Relaxed structures: P-3m1 CaMg2N2(10-11) on P-3m1 MgAl2C2(10-11)

2 cells of CaMg2N2(10-11) on 2 of MgAl2C2(10-11), with [11-2-3] along [2-1-1-3]; the film is strained by −4.5% and −4.6% in the plane and +3.8% along its normal. The learned potential PET-MAD placed the film on the substrate, for up to three pairs of terminations. DFT then relaxed up to 6 Å on each side of the interface, with the rest of the substrate held and the rest of the film rigid, and the same atoms of each slab alone.

The interface (28 Al, 28 C, 14 Ca, 42 Mg and 28 N atoms), relaxed in r2SCAN+rVV10:
140
Lattice="1.6831 6.4559 0 -6.7324 0 0 0 0 50.4" pbc="T T F"
Al -3.369 2.27 6.843
Al -0.003 2.27 6.843
C -5.051 3.175 7.283
C -1.684 3.175 7.283
Mg -3.364 5.127 7.419
Mg 0.002 5.127 7.419
C -3.368 0.401 7.657
C -0.002 0.401 7.657
Al -5.052 1.175 8.366
Al -1.686 1.175 8.366
Al -5.05 3.653 9.243
Al -1.683 3.653 9.243
C -3.366 4.504 9.922
C 0 4.504 9.922
Mg -5.051 6.33 10.128
Mg -1.684 6.33 10.128
C -5.049 1.69 10.299
C -1.683 1.69 10.299
Al -3.367 2.558 10.923
Al -0.001 2.558 10.923
Al -3.366 4.968 11.88
Al 0 4.968 11.88
C -5.049 5.821 12.537
C -1.683 5.821 12.537
Mg -5.049 1.19 12.702
Mg -1.683 1.19 12.702
C -3.366 3.015 12.868
C 0 3.015 12.868
Al -5.049 3.869 13.525
Al -1.683 3.869 13.525
Al -5.049 6.285 14.481
Al -1.683 6.285 14.481
C -5.049 0.682 15.138
C -1.683 0.682 15.138
Mg -3.366 2.507 15.303
Mg 0 2.507 15.303
C -5.049 4.332 15.469
C -1.683 4.332 15.469
Al -3.366 5.185 16.126
Al 0 5.185 16.126
Al -5.049 1.145 17.082
Al -1.683 1.145 17.082
C -3.366 1.998 17.739
C 0 1.998 17.739
Mg -5.049 3.823 17.904
Mg -1.683 3.823 17.904
C -3.366 5.648 18.07
C 0 5.648 18.07
Al -3.366 0.045 18.734
Al 0 0.045 18.734
Al -3.366 2.467 19.678
Al 0 2.467 19.678
C -5.049 3.316 20.332
C -1.683 3.316 20.332
Mg -3.366 5.132 20.52
Mg 0 5.132 20.52
C -3.366 0.519 20.68
C 0 0.519 20.68
Al -5.049 1.388 21.331
Al -1.683 1.388 21.331
Al -5.049 3.787 22.286
Al -1.683 3.787 22.286
C -3.366 4.635 22.92
C 0 4.635 22.92
Mg -5.049 6.446 23.043
Mg -1.683 6.446 23.043
C -5.049 1.838 23.298
C -1.682 1.838 23.298
Al -3.366 2.735 23.964
Al 0.001 2.735 23.964
Mg -3.365 5.122 25.003
Mg 0.001 5.122 25.003
N -5.049 5.979 25.816
N -1.682 5.979 25.816
Ca -5.049 1.281 25.867
Ca -1.682 1.281 25.867
N -3.365 3.092 25.886
N 0.001 3.092 25.886
Mg -5.048 4.035 26.698
Mg -1.682 4.035 26.699
Mg -5.048 6.347 27.856
Mg -1.682 6.347 27.856
N -5.048 0.845 28.597
N -1.682 0.845 28.598
Ca -3.365 2.615 28.727
Ca 0.001 2.615 28.727
N -5.048 4.39 28.819
N -1.682 4.39 28.819
Mg -3.365 5.348 29.577
Mg 0.001 5.348 29.577
Mg -5.048 1.22 30.675
Mg -1.682 1.22 30.675
N -3.365 2.159 31.412
N 0.001 2.159 31.412
Ca -5.048 3.946 31.542
Ca -1.682 3.946 31.542
N -3.365 5.734 31.676
N 0.001 5.734 31.676
Mg -3.365 0.218 32.412
Mg 0.001 0.218 32.412
Mg -3.365 2.532 33.503
Mg 0.001 2.532 33.503
N -5.049 3.471 34.24
N -1.682 3.471 34.24
Ca -3.365 5.258 34.37
Ca 0.001 5.258 34.37
N -3.365 0.59 34.503
N 0.001 0.59 34.503
Mg -5.048 1.53 35.239
Mg -1.682 1.53 35.239
Mg -5.049 3.844 36.33
Mg -1.682 3.844 36.33
N -3.365 4.784 37.067
N 0.001 4.784 37.067
Ca -3.365 0.115 37.197
Ca 0.001 0.115 37.197
N -5.048 1.902 37.33
N -1.682 1.902 37.33
Mg -3.365 2.842 38.066
Mg 0.001 2.842 38.066
Mg -3.364 5.168 39.151
Mg 0.002 5.168 39.151
N -5.048 6.127 39.846
N -1.682 6.127 39.846
Ca -5.047 1.474 40.015
Ca -1.681 1.474 40.015
N -3.364 3.255 40.146
N 0.002 3.255 40.146
Mg -5.047 4.17 40.926
Mg -1.681 4.17 40.926
Mg -3.363 0.103 41.882
Mg 0.003 0.103 41.882
N -5.047 1.04 42.607
N -1.68 1.04 42.607
Ca -3.364 2.725 43.019
Ca 0.002 2.725 43.019
N -5.046 4.637 43.009
N -1.68 4.637 43.009
Mg -3.363 5.637 43.611
Mg 0.004 5.637 43.611

The strained slab of P-3m1 CaMg2N2(10-11) alone (14 Ca, 28 Mg and 28 N atoms), relaxed in r2SCAN+rVV10:
70
Lattice="1.6831 6.4559 0 -6.7324 0 0 0 0 32" pbc="T T F"
Mg -3.364 4.872 6.765
Mg 0.002 4.872 6.765
Ca -5.047 1.335 7.354
Ca -1.681 1.334 7.355
N -5.047 5.876 7.354
N -1.681 5.876 7.354
N -3.364 3.017 7.755
N 0.002 3.017 7.755
Mg -5.047 3.953 8.481
Mg -1.681 3.953 8.481
Mg -5.047 6.351 9.443
Mg -1.681 6.351 9.443
N -5.047 0.819 10.206
N -1.681 0.819 10.205
Ca -3.364 2.587 10.364
Ca 0.002 2.588 10.364
N -5.047 4.391 10.509
N -1.681 4.391 10.509
Mg -3.364 5.348 11.212
Mg 0.002 5.348 11.212
Mg -5.047 1.216 12.304
Mg -1.681 1.216 12.304
N -3.364 2.155 13.041
N 0.002 2.155 13.041
Ca -5.046 3.942 13.171
Ca -1.68 3.942 13.171
N -3.363 5.73 13.305
N 0.003 5.73 13.305
Mg -3.363 0.214 14.041
Mg 0.003 0.214 14.041
Mg -3.364 2.528 15.132
Mg 0.002 2.528 15.132
N -5.047 3.467 15.869
N -1.681 3.467 15.869
Ca -3.363 5.254 15.999
Ca 0.003 5.254 15.999
N -3.363 0.586 16.132
N 0.003 0.586 16.132
Mg -5.046 1.526 16.868
Mg -1.68 1.526 16.868
Mg -5.047 3.84 17.959
Mg -1.681 3.84 17.959
N -3.364 4.779 18.696
N 0.002 4.779 18.696
Ca -3.363 0.11 18.826
Ca 0.003 0.11 18.826
N -5.046 1.898 18.96
N -1.68 1.898 18.96
Mg -3.363 2.838 19.696
Mg 0.003 2.838 19.696
Mg -3.363 5.164 20.78
Mg 0.003 5.164 20.78
N -5.046 6.123 21.475
N -1.68 6.123 21.475
Ca -5.045 1.47 21.644
Ca -1.679 1.47 21.644
N -3.363 3.251 21.776
N 0.003 3.251 21.776
Mg -5.046 4.166 22.556
Mg -1.68 4.166 22.556
Mg -3.361 0.099 23.512
Mg 0.005 0.099 23.512
N -5.045 1.036 24.236
N -1.679 1.036 24.236
Ca -3.362 2.721 24.648
Ca 0.004 2.721 24.648
N -5.045 4.633 24.638
N -1.679 4.633 24.638
Mg -3.361 5.633 25.241
Mg 0.005 5.633 25.241
